Relaxed structures from a DFT study of the reaction SiH2Cl2(g) → SiHCl2* + H* (dissociative adsorption) at the two atoms of one dimer (bare Ge and bare Ge) on otherwise Cl-covered Ge(001)-2×1

They can include metastable forms and reference structures, such as a clean host or a free molecule. Learned potentials proposed many of the starting structures, and made any amorphous part.

A slab (Cl16Ge112H34Si), relaxed in r2SCAN+rVV10 with the first 64 atoms held:
163
Lattice="16.001 0 0 0 16.001 0 0 0 27.5" pbc="T T F"
H 2 0.829 6
H 6 0.829 6
H 10.001 0.829 6
H 14.001 0.829 6
H 2 3.171 6
H 6 3.171 6
H 10.001 3.171 6
H 14.001 3.171 6
H 2 4.829 6
H 6 4.829 6
H 10.001 4.829 6
H 14.001 4.829 6
H 2 7.171 6
H 6 7.171 6
H 10.001 7.171 6
H 14.001 7.171 6
H 2 8.83 6
H 6 8.83 6
H 10.001 8.83 6
H 14.001 8.83 6
H 2 11.172 6
H 6 11.172 6
H 10.001 11.172 6
H 14.001 11.172 6
H 2 12.83 6
H 6 12.83 6
H 10.001 12.83 6
H 14.001 12.83 6
H 2 15.172 6
H 6 15.172 6
H 10.001 15.172 6
H 14.001 15.172 6
Ge 2 2 7
Ge 6 2 7
Ge 10.001 2 7
Ge 14.001 2 7
Ge 2 6 7
Ge 6 6 7
Ge 10.001 6 7
Ge 14.001 6 7
Ge 2 10.001 7
Ge 6 10.001 7
Ge 10.001 10.001 7
Ge 14.001 10.001 7
Ge 2 14.001 7
Ge 6 14.001 7
Ge 10.001 14.001 7
Ge 14.001 14.001 7
Ge 0 2 8.414
Ge 4 2 8.414
Ge 8.001 2 8.414
Ge 12.001 2 8.414
Ge 0 6 8.414
Ge 4 6 8.414
Ge 8.001 6 8.414
Ge 12.001 6 8.414
Ge 0 10.001 8.414
Ge 4 10.001 8.414
Ge 8.001 10.001 8.414
Ge 12.001 10.001 8.414
Ge 0 14.001 8.414
Ge 4 14.001 8.414
Ge 8.001 14.001 8.414
Ge 12.001 14.001 8.414
Ge 4.03 0 9.824
Ge 7.977 0 9.825
Ge 12.028 0 9.824
Ge 15.973 0 9.822
Ge 4.027 4.001 9.824
Ge 7.976 4.001 9.825
Ge 12.027 3.999 9.824
Ge 15.965 4.002 9.826
Ge 4.024 8 9.82
Ge 7.976 8.001 9.817
Ge 12.034 8 9.82
Ge 15.969 8.001 9.82
Ge 4.027 12 9.823
Ge 7.977 12.001 9.825
Ge 12.029 12.002 9.822
Ge 15.966 11.999 9.826
Ge 10.002 8.001 11.148
Ge 2 0 11.159
Ge 10.003 0.003 11.169
Ge 1.997 3.999 11.156
Ge 10.001 4 11.167
Ge 1.996 8 11.155
Ge 1.998 12.001 11.157
Ge 10.005 12.003 11.163
Ge 6.004 0.001 11.312
Ge 14.001 0 11.31
Ge 6.003 4 11.311
Ge 13.992 4.01 11.32
Ge 6 8 11.295
Ge 14.005 8 11.313
Ge 6.003 12.001 11.309
Ge 13.993 11.989 11.32
Ge 1.999 2 12.535
Ge 10.005 2.003 12.548
Ge 1.994 6 12.53
Ge 10.029 6.011 12.532
Ge 1.996 10 12.531
Ge 10.037 9.995 12.528
Ge 1.999 14 12.535
Ge 10.006 14 12.544
Ge 6.005 2.001 12.771
Ge 13.997 2.001 12.764
Ge 6 6.01 12.759
Ge 13.96 6.01 12.782
Ge 5.999 9.99 12.756
Ge 13.96 9.99 12.783
Ge 6.002 14 12.768
Ge 13.997 13.999 12.763
Ge 0.086 2 14.077
Ge 3.911 1.999 14.077
Ge 8.091 2.007 14.094
Ge 11.918 2.012 14.094
Ge 0.073 5.998 14.063
Ge 3.908 6 14.072
Ge 8.096 6.003 14.065
Ge 11.886 6.154 14.13
Ge 11.888 9.837 14.135
Ge 0.074 10.001 14.063
Ge 3.909 9.999 14.075
Ge 8.102 9.99 14.05
Ge 0.086 14 14.076
Ge 3.911 14.001 14.078
Ge 8.091 13.997 14.087
Ge 11.917 13.99 14.092
Ge 9.033 7.999 15.138
Ge 0.738 -0.001 15.331
Ge 3.258 0 15.333
Ge 8.747 -0.001 15.34
Ge 11.27 0 15.341
Ge 0.735 4.005 15.326
Ge 3.256 4.001 15.328
Ge 8.783 4.015 15.32
Ge 11.305 4.066 15.291
Ge 0.723 7.999 15.315
Ge 3.245 7.999 15.323
Ge 11.304 11.934 15.285
Ge 0.734 11.994 15.325
Ge 3.256 11.999 15.328
Ge 8.779 11.982 15.3
Ge 11.518 7.991 15.826
Cl 4.001 4.008 17.35
Cl 11.984 4.079 17.345
Cl 15.957 8 17.332
Cl 8.007 11.924 17.337
Cl 11.976 11.944 17.348
Cl 0.001 -0.002 17.354
Cl 3.999 0 17.355
Cl 11.993 -0.001 17.37
Cl 0.004 4.004 17.352
Cl 8.046 4.097 17.352
Cl 3.988 7.995 17.353
Cl 7.719 8.075 17.357
Cl 0.002 11.995 17.351
Cl 3.997 11.992 17.353
Cl 8.011 15.993 17.365
H 10.05 9.676 17.98
Si 9.144 8.808 18.742
Cl 10.127 7.207 19.485
H 8.33 9.462 19.775

A slab (Cl16Ge112H34Si), relaxed in r2SCAN+rVV10 with the first 64 atoms held:
163
Lattice="16.001 0 0 0 16.001 0 0 0 27.5" pbc="T T F"
H 2 0.829 6
H 6 0.829 6
H 10.001 0.829 6
H 14.001 0.829 6
H 2 3.171 6
H 6 3.171 6
H 10.001 3.171 6
H 14.001 3.171 6
H 2 4.829 6
H 6 4.829 6
H 10.001 4.829 6
H 14.001 4.829 6
H 2 7.171 6
H 6 7.171 6
H 10.001 7.171 6
H 14.001 7.171 6
H 2 8.83 6
H 6 8.83 6
H 10.001 8.83 6
H 14.001 8.83 6
H 2 11.172 6
H 6 11.172 6
H 10.001 11.172 6
H 14.001 11.172 6
H 2 12.83 6
H 6 12.83 6
H 10.001 12.83 6
H 14.001 12.83 6
H 2 15.172 6
H 6 15.172 6
H 10.001 15.172 6
H 14.001 15.172 6
Ge 2 2 7
Ge 6 2 7
Ge 10.001 2 7
Ge 14.001 2 7
Ge 2 6 7
Ge 6 6 7
Ge 10.001 6 7
Ge 14.001 6 7
Ge 2 10.001 7
Ge 6 10.001 7
Ge 10.001 10.001 7
Ge 14.001 10.001 7
Ge 2 14.001 7
Ge 6 14.001 7
Ge 10.001 14.001 7
Ge 14.001 14.001 7
Ge 0 2 8.414
Ge 4 2 8.414
Ge 8.001 2 8.414
Ge 12.001 2 8.414
Ge 0 6 8.414
Ge 4 6 8.414
Ge 8.001 6 8.414
Ge 12.001 6 8.414
Ge 0 10.001 8.414
Ge 4 10.001 8.414
Ge 8.001 10.001 8.414
Ge 12.001 10.001 8.414
Ge 0 14.001 8.414
Ge 4 14.001 8.414
Ge 8.001 14.001 8.414
Ge 12.001 14.001 8.414
Ge 4.029 0 9.822
Ge 7.979 0 9.823
Ge 12.034 -0.001 9.82
Ge 15.976 0 9.822
Ge 4.027 4.002 9.824
Ge 7.978 4.001 9.825
Ge 12.026 4.002 9.827
Ge 15.963 4.002 9.827
Ge 4.024 8 9.82
Ge 7.977 8 9.816
Ge 12.033 7.999 9.823
Ge 15.966 8 9.82
Ge 4.027 12 9.822
Ge 7.978 12.001 9.824
Ge 12.029 12 9.825
Ge 15.965 12 9.826
Ge 2.002 0.001 11.16
Ge 1.996 3.999 11.155
Ge 10 4.004 11.173
Ge 1.995 8.001 11.152
Ge 10 7.996 11.152
Ge 1.997 12.004 11.155
Ge 10.003 11.998 11.167
Ge 10.01 15.998 11.157
Ge 6.003 -0.001 11.306
Ge 14.006 0.001 11.309
Ge 6.005 4.001 11.309
Ge 13.992 4.014 11.325
Ge 6.002 8 11.295
Ge 14.004 8 11.315
Ge 6.004 12.003 11.306
Ge 13.994 11.988 11.322
Ge 2.002 2.001 12.536
Ge 10.016 1.994 12.534
Ge 1.99 6.001 12.526
Ge 1.992 10.002 12.526
Ge 10.036 9.986 12.535
Ge 2.002 14.001 12.535
Ge 10.012 14.002 12.537
Ge 10.027 6.013 12.551
Ge 6.004 1.999 12.761
Ge 14 2.001 12.764
Ge 6.004 6.01 12.759
Ge 13.957 6.014 12.791
Ge 6.001 9.993 12.751
Ge 13.962 9.988 12.786
Ge 6.005 14.001 12.764
Ge 14.001 14.001 12.762
Ge 0.09 2.001 14.077
Ge 3.916 2 14.078
Ge 8.098 1.992 14.063
Ge 11.92 2.011 14.091
Ge 0.076 6.002 14.067
Ge 3.908 5.999 14.06
Ge 8.088 6.008 14.091
Ge 11.89 9.839 14.138
Ge 0.077 10.001 14.066
Ge 3.91 10.005 14.06
Ge 8.094 10.002 14.061
Ge 0.09 14 14.076
Ge 3.915 14.002 14.077
Ge 8.096 14.002 14.075
Ge 11.921 13.992 14.087
Ge 11.885 6.166 14.151
Ge 9.032 8.015 15.151
Ge 0.741 0 15.331
Ge 3.262 0 15.332
Ge 8.748 -0.001 15.333
Ge 11.271 0 15.339
Ge 0.738 4.006 15.327
Ge 3.261 4.005 15.323
Ge 8.785 3.989 15.295
Ge 11.306 4.063 15.29
Ge 0.735 8.001 15.321
Ge 3.258 8.002 15.303
Ge 11.31 11.938 15.28
Ge 0.74 11.995 15.327
Ge 3.262 11.999 15.325
Ge 8.79 11.997 15.296
Ge 11.513 8.011 15.855
H 8.055 8.123 16.787
Cl 8.019 3.925 17.322
Cl 4.019 4.034 17.344
Cl 4.06 8.014 17.319
Cl 15.992 8.001 17.346
Cl 8.053 11.937 17.327
Cl 11.976 11.938 17.337
Cl 4.016 11.978 17.344
Cl 0.005 0 17.354
Cl 4.001 0.002 17.354
Cl 11.993 -0.001 17.367
Cl 0.007 4.005 17.352
Cl 11.96 4.054 17.352
Cl 0.009 11.995 17.352
Cl 8 15.986 17.352
H 6.746 6.498 18.038
Si 7.73 7.572 18.202
Cl 9.495 6.914 18.921
Cl 7.004 9.122 19.257

A slab (Cl16Ge112H34Si), relaxed in r2SCAN+rVV10 with the first 64 atoms held:
163
Lattice="16.001 0 0 0 16.001 0 0 0 27.5" pbc="T T F"
H 2 0.829 6
H 6 0.829 6
H 10.001 0.829 6
H 14.001 0.829 6
H 2 3.171 6
H 6 3.171 6
H 10.001 3.171 6
H 14.001 3.171 6
H 2 4.829 6
H 6 4.829 6
H 10.001 4.829 6
H 14.001 4.829 6
H 2 7.171 6
H 6 7.171 6
H 10.001 7.171 6
H 14.001 7.171 6
H 2 8.83 6
H 6 8.83 6
H 10.001 8.83 6
H 14.001 8.83 6
H 2 11.172 6
H 6 11.172 6
H 10.001 11.172 6
H 14.001 11.172 6
H 2 12.83 6
H 6 12.83 6
H 10.001 12.83 6
H 14.001 12.83 6
H 2 15.172 6
H 6 15.172 6
H 10.001 15.172 6
H 14.001 15.172 6
Ge 2 2 7
Ge 6 2 7
Ge 10.001 2 7
Ge 14.001 2 7
Ge 2 6 7
Ge 6 6 7
Ge 10.001 6 7
Ge 14.001 6 7
Ge 2 10.001 7
Ge 6 10.001 7
Ge 10.001 10.001 7
Ge 14.001 10.001 7
Ge 2 14.001 7
Ge 6 14.001 7
Ge 10.001 14.001 7
Ge 14.001 14.001 7
Ge 0 2 8.414
Ge 4 2 8.414
Ge 8.001 2 8.414
Ge 12.001 2 8.414
Ge 0 6 8.414
Ge 4 6 8.414
Ge 8.001 6 8.414
Ge 12.001 6 8.414
Ge 0 10.001 8.414
Ge 4 10.001 8.414
Ge 8.001 10.001 8.414
Ge 12.001 10.001 8.414
Ge 0 14.001 8.414
Ge 4 14.001 8.414
Ge 8.001 14.001 8.414
Ge 12.001 14.001 8.414
Ge 4.028 0 9.822
Ge 7.978 0 9.825
Ge 12.031 -0.001 9.821
Ge 15.973 0 9.823
Ge 4.028 4.002 9.824
Ge 7.976 4.001 9.825
Ge 12.025 4.002 9.826
Ge 15.964 4.002 9.826
Ge 4.023 8 9.82
Ge 7.977 8 9.818
Ge 12.033 7.999 9.822
Ge 15.967 8 9.821
Ge 4.028 12 9.823
Ge 7.977 12.001 9.824
Ge 12.03 12.001 9.822
Ge 15.967 12 9.825
Ge 2 -0.001 11.16
Ge 10.007 0 11.162
Ge 1.996 3.998 11.156
Ge 9.999 4.005 11.171
Ge 1.996 8 11.154
Ge 10.001 7.997 11.153
Ge 1.998 12.002 11.156
Ge 10.004 12.001 11.162
Ge 6.001 0 11.307
Ge 14.001 0 11.311
Ge 6.004 4.002 11.312
Ge 13.991 4.012 11.322
Ge 6 7.999 11.296
Ge 14.002 7.999 11.315
Ge 6.004 12 11.309
Ge 13.995 11.991 11.318
Ge 1.999 2 12.535
Ge 10.009 1.999 12.538
Ge 1.991 5.999 12.528
Ge 1.995 10 12.529
Ge 10.037 9.991 12.528
Ge 2 14 12.536
Ge 10.01 14 12.539
Ge 10.025 6.013 12.551
Ge 5.999 1.999 12.765
Ge 13.994 2.002 12.765
Ge 5.998 6.012 12.765
Ge 13.957 6.009 12.788
Ge 5.998 9.989 12.756
Ge 13.964 9.993 12.78
Ge 5.999 14 12.764
Ge 13.996 13.999 12.764
Ge 0.085 2 14.075
Ge 3.91 1.999 14.079
Ge 8.092 1.998 14.07
Ge 11.914 2.015 14.094
Ge 0.074 6 14.064
Ge 3.903 5.998 14.07
Ge 8.087 6.002 14.093
Ge 11.886 6.154 14.146
Ge 11.892 9.847 14.128
Ge 0.076 10 14.063
Ge 3.907 10 14.072
Ge 8.1 9.995 14.055
Ge 0.086 13.999 14.075
Ge 3.911 14 14.08
Ge 8.09 14.002 14.072
Ge 11.916 13.99 14.094
Ge 9.054 8.007 15.132
Ge 0.736 -0.001 15.33
Ge 3.257 0 15.334
Ge 8.743 -0.001 15.332
Ge 11.266 0.002 15.339
Ge 0.732 4.005 15.325
Ge 3.253 4.001 15.329
Ge 8.768 3.993 15.315
Ge 11.293 4.062 15.304
Ge 0.728 8 15.318
Ge 3.253 7.999 15.32
Ge 11.297 11.935 15.287
Ge 0.734 11.994 15.325
Ge 3.256 11.998 15.33
Ge 8.775 11.992 15.289
Ge 11.528 8.011 15.823
H 8.203 8.101 16.846
Cl 7.951 3.986 17.315
Cl 15.997 4.003 17.348
Cl 4.054 7.993 17.327
Cl 15.956 8.001 17.332
Cl 7.974 11.914 17.305
Cl 15.998 11.994 17.349
Cl 3.991 -0.001 17.357
Cl 15.997 -0.001 17.35
Cl 3.983 4.009 17.355
Cl 11.969 4.05 17.359
Cl 11.944 11.916 17.354
Cl 3.992 11.984 17.355
Cl 7.997 15.984 17.351
Cl 11.986 15.998 17.368
H 9.657 9.543 18.183
Si 8.714 8.423 18.279
Cl 9.61 6.742 18.937
Cl 7.055 8.869 19.329
